Relaxed point defects in PtN2 (Pa-3)

Each is one defect in a periodic cell, named by the atoms that it adds and removes. Nearby atoms may have rearranged, and its site needn't be the most stable one. Unless it was free, the lattice is the bulk crystal's, which may come from another functional.

One interstitial V atom (N64Pt32V, net moment 1.9 μB), relaxed in r2SCAN with the lattice free:
97
Lattice="9.7402 0.0126 0.0151 0.0126 9.7174 0.0093 0.015 0.0093 9.7332" pbc="T T T"
Pt 7.316 2.43 0.025
Pt 4.903 4.908 0.024
Pt 9.728 4.863 0.021
Pt 4.906 9.709 0.02
N 9.24 2.047 0.419
N 7.72 4.455 0.432
N 2.875 4.568 0.421
N 4.461 6.89 0.41
N 9.318 6.853 0.438
N 2.854 9.234 0.413
N 7.683 9.286 0.436
V 1.431 1.728 0.529
N 4.694 1.984 0.556
N 0.406 4.461 2.043
N 5.296 4.473 2.046
N 2.02 6.879 2.024
N 6.893 6.887 2.039
N 0.401 9.293 2.038
N 5.297 9.307 2.044
N 6.912 2.031 2.061
N 2.028 2.05 2.221
Pt 2.437 4.885 2.432
Pt 4.874 7.295 2.441
Pt 4.922 2.438 2.485
Pt 9.708 2.469 2.524
Pt 7.302 4.879 2.456
Pt 9.737 7.294 2.459
Pt 2.444 9.708 2.465
Pt 7.311 9.721 2.462
N 2.85 7.691 2.843
N 4.469 0.413 2.856
N 9.307 0.416 2.869
N 2.883 2.879 2.896
N 7.702 2.866 2.882
N 4.461 5.287 2.855
N 9.323 5.292 2.87
N 7.715 7.705 2.86
N 2.01 5.289 4.449
N 2.026 0.411 4.462
N 6.897 0.42 4.472
N 0.4 2.85 4.496
N 5.283 2.864 4.488
N 6.889 5.283 4.475
N 0.411 7.7 4.455
N 5.284 7.707 4.461
Pt 2.427 2.441 4.862
Pt 7.304 2.443 4.892
Pt 4.867 4.88 4.875
Pt 9.728 4.883 4.888
Pt 2.436 7.301 4.866
Pt 7.307 7.297 4.88
Pt 4.888 9.72 4.876
Pt 9.749 9.722 4.886
N 4.462 2.032 5.276
N 9.324 2.026 5.295
N 2.832 4.478 5.257
N 7.709 4.463 5.296
N 4.458 6.893 5.279
N 9.328 6.896 5.29
N 2.865 9.315 5.275
N 7.727 9.311 5.294
N 1.974 2.025 6.803
N 6.912 2.014 6.905
N 0.396 4.458 6.877
N 5.292 4.467 6.884
N 2.026 6.906 6.885
N 6.897 6.88 6.898
N 0.419 9.288 6.878
N 5.303 9.302 6.888
Pt 4.902 2.43 7.246
Pt 2.417 4.901 7.238
Pt 9.716 2.436 7.301
Pt 7.307 4.866 7.313
Pt 4.877 7.293 7.297
Pt 9.741 7.286 7.309
Pt 2.451 9.704 7.289
Pt 7.318 9.709 7.311
N 2.777 2.934 7.454
N 4.477 0.406 7.693
N 9.318 0.386 7.704
N 7.714 2.842 7.728
N 4.466 5.282 7.703
N 9.326 5.28 7.725
N 2.853 7.706 7.709
N 7.718 7.693 7.721
N 1.986 0.222 9.278
N 6.898 0.41 9.334
Pt 3.179 2.623 9.296
N 0.281 2.883 9.289
N 2.041 5.29 9.32
N 6.924 5.28 9.335
N 0.411 7.621 9.316
N 5.289 7.706 9.314
N 5.444 2.867 9.391
Pt 2.446 7.267 9.734
Pt 7.309 7.288 9.746
Pt 9.698 9.6 9.721
